Relaxed crystal structures

IrTeI (C2/m), relaxed in vdW-DF3-opt2:
{"group": "C2/m", "cell": {"a": 13.656, "b": 3.949, "c": 7.029, "beta": 120.14}, "sites": [["Ir", "4i", 0.2496, 0, 0.2415], ["Te", "4i", 0.3619, 0, 0.029], ["I", "4i", 0.1257, 0, 0.4564]]}

RhTeCl (C2/m), relaxed in vdW-DF3-opt2:
{"group": "C2/m", "cell": {"a": 12.775, "b": 3.691, "c": 6.7, "beta": 119.59}, "sites": [["Rh", "4i", 0.2487, 0, 0.2537], ["Te", "4i", 0.3698, 0, 0.0381], ["Cl", "4i", 0.1296, 0, 0.462]]}

GaTeCl (Pnnm), relaxed in vdW-DF3-opt2:
{"group": "Pnnm", "cell": {"a": 5.846, "b": 14.241, "c": 4.116}, "sites": [["Ga", "4g", 0.4942, 0.3121, 0], ["Te", "4g", 0.27, 0.1499, 0], ["Cl", "4g", 0.2381, 0.4273, 0]]}

GaGeTe (R-3m), relaxed in vdW-DF3-opt2:
{"group": "R-3m", "cell": {"a": 4.093, "c": 34.827}, "sites": [["Ga", "6c", 0, 0, 0.2515], ["Ge", "6c", 0, 0, 0.322], ["Te", "6c", 0, 0, 0.1186]]}

AlGeTe (R-3m), relaxed in vdW-DF3-opt2:
{"group": "R-3m", "cell": {"a": 4.077, "c": 35.337}, "sites": [["Al", "6c", 0, 0, 0.2518], ["Ge", "6c", 0, 0, 0.3216], ["Te", "6c", 0, 0, 0.1179]]}

ScTeI (Pmmn), relaxed in vdW-DF3-opt2:
{"group": "Pmmn", "origin": 2, "cell": {"a": 5.805, "b": 4.055, "c": 8.374}, "sites": [["Sc", "2b", 0.25, 0.75, 0.1277], ["Te", "2a", 0.25, 0.25, 0.8788], ["I", "2a", 0.25, 0.25, 0.3725]]}

ScTeCl (Pmmn), relaxed in vdW-DF3-opt2:
{"group": "Pmmn", "origin": 2, "cell": {"a": 5.782, "b": 3.856, "c": 7.573}, "sites": [["Sc", "2b", 0.25, 0.75, 0.1494], ["Te", "2a", 0.25, 0.25, 0.8607], ["Cl", "2a", 0.25, 0.25, 0.3617]]}

ScTeBr (Pmmn), relaxed in vdW-DF3-opt2:
{"group": "Pmmn", "origin": 2, "cell": {"a": 5.791, "b": 3.926, "c": 7.86}, "sites": [["Sc", "2b", 0.25, 0.75, 0.1419], ["Te", "2a", 0.25, 0.25, 0.8686], ["Br", "2a", 0.25, 0.25, 0.3709]]}

LuTeCl (Pmmn), relaxed in vdW-DF3-opt2:
{"group": "Pmmn", "origin": 2, "cell": {"a": 5.958, "b": 4.032, "c": 7.73}, "sites": [["Lu", "2b", 0.25, 0.75, 0.1526], ["Te", "2a", 0.25, 0.25, 0.861], ["Cl", "2a", 0.25, 0.25, 0.3669]]}

ScTeCl (Cmcm), relaxed in vdW-DF3-opt2:
{"group": "Cmcm", "cell": {"a": 3.864, "b": 14.512, "c": 5.811}, "sites": [["Sc", "4c", 0, 0.676, 0.25], ["Te", "4c", 0, 0.3265, 0.25], ["Cl", "4c", 0, 0.0664, 0.25]]}
